Relaxed structures: F-43m BN(110) on Immm Na2PtO2(001)

3 cells of BN(110) on 2 of Na2PtO2(001), with [1-1-2] along [010]; the film is strained by +2.6% and +0.3% in the plane and −0.2% along its normal. The learned potential PET-MAD placed the film on the substrate, for up to three pairs of terminations. DFT then relaxed up to 6 Å on each side of the interface, with the rest of the substrate held and the rest of the film rigid, and the same atoms of each slab alone.

The interface (33 B, 33 N, 16 Na, 16 O and 8 Pt atoms), relaxed in r2SCAN+rVV10:
106
Lattice="0 4.5388 0 -6.2719 0 0 0 0 46.08" pbc="T T F"
Na -3.137 0.01 6.858
Na -0.001 0.01 6.858
O -6.267 2.278 7.028
O -3.131 2.278 7.028
Pt -4.7 2.269 8.329
Pt -1.564 2.269 8.329
O -6.267 2.271 9.661
O -3.131 2.271 9.661
Na -3.139 0.001 10.046
Na -0.003 0.001 10.046
Na -4.698 2.269 11.394
Na -1.562 2.269 11.394
O -4.704 0 11.748
O -1.568 0 11.748
Pt -3.136 0 13.073
Pt 0 0 13.073
O -4.704 0 14.398
O -1.568 0 14.398
Na -4.704 2.269 14.719
Na -1.568 2.269 14.719
Na -3.136 0 16.103
Na 0 0 16.103
O -3.136 2.269 16.424
O 0 2.269 16.424
Pt -4.704 2.269 17.749
Pt -1.568 2.269 17.749
O -6.27 2.271 19.068
O -3.138 2.271 19.07
Na -6.268 0.001 19.429
Na -3.14 0.001 19.437
Na -1.563 2.175 20.775
Na -4.708 2.369 20.826
O -4.72 0.139 21.162
O -1.552 4.387 21.181
Pt -3.136 0.079 22.479
Pt 0 0.085 22.51
O -4.675 0.441 23.753
O -1.595 4.459 23.792
Na -1.624 2.171 23.947
Na -4.668 2.713 24.153
N -6.023 0.57 26.436
N -1.832 2.093 26.417
N -3.929 3.577 26.411
B -4.59 0.352 26.587
B -2.489 3.397 26.614
B -0.404 1.861 26.65
N -3.948 1.276 27.629
B -2.399 1.26 27.615
N -6.036 2.798 27.646
B -4.482 2.769 27.623
N -1.861 4.312 27.639
B -0.307 4.288 27.62
N -1.87 2.019 28.948
N -3.959 3.53 28.948
N -6.051 0.506 28.954
B -4.487 0.501 28.953
B -0.304 2.015 28.963
B -2.396 3.53 28.958
N -3.958 1.267 30.213
B -2.39 1.267 30.213
N -6.048 2.78 30.213
B -4.48 2.78 30.213
N -1.867 4.293 30.213
B -0.299 4.293 30.213
N -6.048 0.511 31.487
B -4.48 0.511 31.487
N -1.867 2.024 31.487
B -0.299 2.024 31.487
N -3.958 3.537 31.487
B -2.39 3.537 31.487
N -3.958 1.267 32.761
B -2.39 1.267 32.761
N -6.048 2.78 32.761
B -4.48 2.78 32.761
N -1.867 4.293 32.761
B -0.299 4.293 32.761
N -6.048 0.511 34.035
B -4.48 0.511 34.035
N -1.867 2.024 34.035
B -0.299 2.024 34.035
N -3.958 3.537 34.035
B -2.39 3.537 34.035
N -3.958 1.267 35.308
B -2.39 1.267 35.308
N -6.048 2.78 35.308
B -4.48 2.78 35.308
N -1.867 4.293 35.308
B -0.299 4.293 35.308
N -6.05 0.509 36.57
B -4.483 0.507 36.555
N -1.869 2.022 36.57
B -0.302 2.02 36.555
N -3.96 3.535 36.57
B -2.393 3.533 36.555
N -3.946 1.289 37.881
B -2.394 1.264 37.897
N -6.037 2.802 37.881
B -4.485 2.776 37.897
N -1.856 4.315 37.881
B -0.304 4.29 37.897
B -4.591 0.353 38.881
B -0.41 1.866 38.881
B -2.501 3.379 38.881
N -6.017 0.573 39.093
N -1.836 2.086 39.093
N -3.926 3.599 39.093

The strained slab of F-43m BN(110) alone (33 B and 33 N atoms), relaxed in r2SCAN+rVV10:
66
Lattice="0 4.5388 0 -6.2719 0 0 0 0 25.92" pbc="T T F"
N -6.027 0.585 6.623
N -1.846 2.098 6.623
N -3.936 3.612 6.623
B -4.598 0.37 6.827
B -0.417 1.882 6.827
B -2.508 3.395 6.827
N -3.957 1.298 7.836
B -2.406 1.272 7.814
N -6.047 2.811 7.836
B -4.497 2.785 7.814
N -1.866 4.324 7.836
B -0.315 4.298 7.814
N -6.059 0.519 9.15
N -1.878 2.032 9.149
N -3.969 3.545 9.149
B -4.495 0.517 9.16
B -0.314 2.03 9.16
B -2.404 3.543 9.16
N -3.966 1.281 10.413
B -2.398 1.281 10.413
N -6.057 2.793 10.413
B -4.489 2.793 10.413
N -1.875 4.306 10.413
B -0.307 4.306 10.413
N -6.057 0.524 11.687
B -4.489 0.524 11.687
N -1.875 2.037 11.687
B -0.307 2.037 11.687
N -3.966 3.55 11.687
B -2.398 3.55 11.687
N -3.966 1.281 12.96
B -2.398 1.281 12.96
N -6.057 2.793 12.96
B -4.489 2.793 12.96
N -1.875 4.306 12.96
B -0.307 4.306 12.96
N -6.057 0.524 14.234
B -4.489 0.524 14.234
N -1.875 2.037 14.234
B -0.307 2.037 14.234
N -3.966 3.55 14.234
B -2.398 3.55 14.234
N -3.966 1.281 15.508
B -2.398 1.281 15.508
N -6.057 2.793 15.508
B -4.489 2.793 15.508
N -1.875 4.306 15.508
B -0.307 4.306 15.508
N -6.059 0.522 16.769
B -4.492 0.52 16.755
N -1.877 2.035 16.769
B -0.31 2.033 16.755
N -3.968 3.548 16.769
B -2.401 3.546 16.755
N -3.955 1.302 18.081
B -2.403 1.277 18.096
N -6.045 2.815 18.081
B -4.493 2.79 18.096
N -1.864 4.328 18.081
B -0.312 4.303 18.096
B -4.6 0.366 19.08
B -0.418 1.879 19.08
B -2.509 3.392 19.08
N -6.026 0.587 19.292
N -1.844 2.1 19.292
N -3.935 3.613 19.292
